Relaxed surfaces of FeAsS (P21/c)

Miller indices refer to the conventional cell with roughly a = 5.7 Å, b = 5.6 Å, c = 5.7 Å, beta = 111.7°. A slab's termination, or an adsorbate's site, needn't be the most stable one. Unless it was free, the lattice is the bulk crystal's, which may come from another functional.

A (001) slab (8 As, 8 Fe and 8 S atoms), relaxed in r2SCAN+rVV10:
24
Lattice="5.6272 0 0 0 5.6805 0 0 0 23.3591" pbc="T T F"
As 4.824 2.887 7.278
S 3.519 5.613 7.328
Fe 2.822 1.911 7.706
S 0.741 1.248 8.024
Fe 5.5 4.906 8.015
As 2.032 4.043 8.144
As 3.581 1.731 9.805
S 4.892 4.461 9.98
Fe 0.054 0.782 10.134
Fe 2.863 3.833 10.592
S 2.075 0.166 10.745
As 0.734 2.896 10.978
As 4.893 0.667 12.382
S 3.552 3.398 12.614
Fe 2.764 5.411 12.767
Fe 5.573 2.782 13.225
S 0.736 4.784 13.379
As 2.046 1.833 13.554
As 3.595 5.202 15.215
S 4.886 2.316 15.336
Fe 0.127 4.339 15.344
Fe 2.805 1.653 15.653
S 2.108 3.631 16.031
As 0.803 0.677 16.082

A (100) slab (8 As, 8 Fe and 8 S atoms), relaxed in r2SCAN+rVV10:
24
Lattice="5.6272 0 0 0 5.6984 0 0 0 23.0798" pbc="T T F"
S 2.069 1.608 7.181
S 0.745 4.457 7.181
Fe 0.118 2.439 7.697
Fe 2.696 5.288 7.697
As 4.842 0.347 7.887
As 3.599 3.196 7.887
As 0.768 2.812 9.77
As 2.045 5.662 9.77
Fe 5.586 0.729 10.413
Fe 2.855 3.578 10.413
S 3.546 1.526 10.717
S 4.895 4.375 10.717
S 0.733 1.323 12.363
S 2.081 4.172 12.363
Fe 2.772 2.12 12.667
Fe 0.042 4.969 12.667
As 3.582 0.037 13.309
As 4.859 2.886 13.309
As 2.028 2.502 15.193
As 0.785 5.351 15.193
Fe 2.931 0.411 15.383
Fe 5.509 3.26 15.383
S 4.882 1.242 15.898
S 3.559 4.091 15.898

A (010) slab (8 As, 8 Fe and 8 S atoms), relaxed in r2SCAN+rVV10:
24
Lattice="5.6805 0 0 -2.1166 5.2907 0 0 0 24.0522" pbc="T T F"
S 0.232 1.744 7.04
As 1.664 4.673 7.036
Fe -0.279 3.653 7.88
Fe 3.944 1.569 7.958
As 1.777 0.665 8.466
S 3.354 3.591 8.493
S 4.445 0.929 9.891
As 0.677 3.317 9.902
Fe 2.778 4.219 10.574
Fe 0.783 1.072 10.667
As 2.889 1.969 11.357
S -0.88 4.343 11.356
S 0.178 1.698 12.696
As 1.831 4.614 12.695
Fe -0.275 3.717 13.385
Fe 3.836 1.574 13.478
As 1.735 0.672 14.15
S 3.387 3.575 14.161
S 4.412 0.946 15.559
As 0.719 3.31 15.586
Fe 2.886 4.214 16.094
Fe 0.779 1.008 16.173
As 2.722 2.028 17.016
S -0.826 4.389 17.012

A (11-1) slab (12 As, 12 Fe and 12 S atoms), relaxed in r2SCAN+rVV10:
36
Lattice="6.3792 0 0 -3.1736 7.3391 0 0 0 24.6944" pbc="T T F"
S 0.042 5.174 7.187
As 3.161 5.434 7.548
S 4.843 2.199 8.02
As 1.523 2.033 8.237
Fe -1.309 4.321 8.646
Fe 6.077 0.585 8.774
Fe 3.477 0.76 8.828
Fe 1.32 4.378 8.786
As -1.509 6.634 9.207
S 1.507 6.452 9.538
As 3.246 4.045 10.162
S -0.094 3.903 10.37
S 3.246 1.734 10.693
As -0.057 1.568 10.872
S -1.529 6.52 11.64
As 1.533 6.357 11.879
Fe 1.842 1.275 12.283
Fe -0.279 4.898 12.344
Fe 4.505 1.305 12.411
Fe 3.452 5.022 12.351
As 1.64 3.563 12.816
S 4.703 3.399 13.054
As 0.025 1.013 13.822
S 3.101 0.846 14.001
S 3.268 6.017 14.324
As -0.072 5.875 14.533
S 1.666 3.468 15.157
As 4.683 3.286 15.488
Fe 2.871 1.821 15.866
Fe 0.27 1.996 15.92
Fe 1.854 5.542 15.909
Fe -1.896 5.599 16.048
As 4.824 0.548 16.457
S 1.504 0.382 16.674
As 0.013 4.486 17.146
S 3.132 4.745 17.507
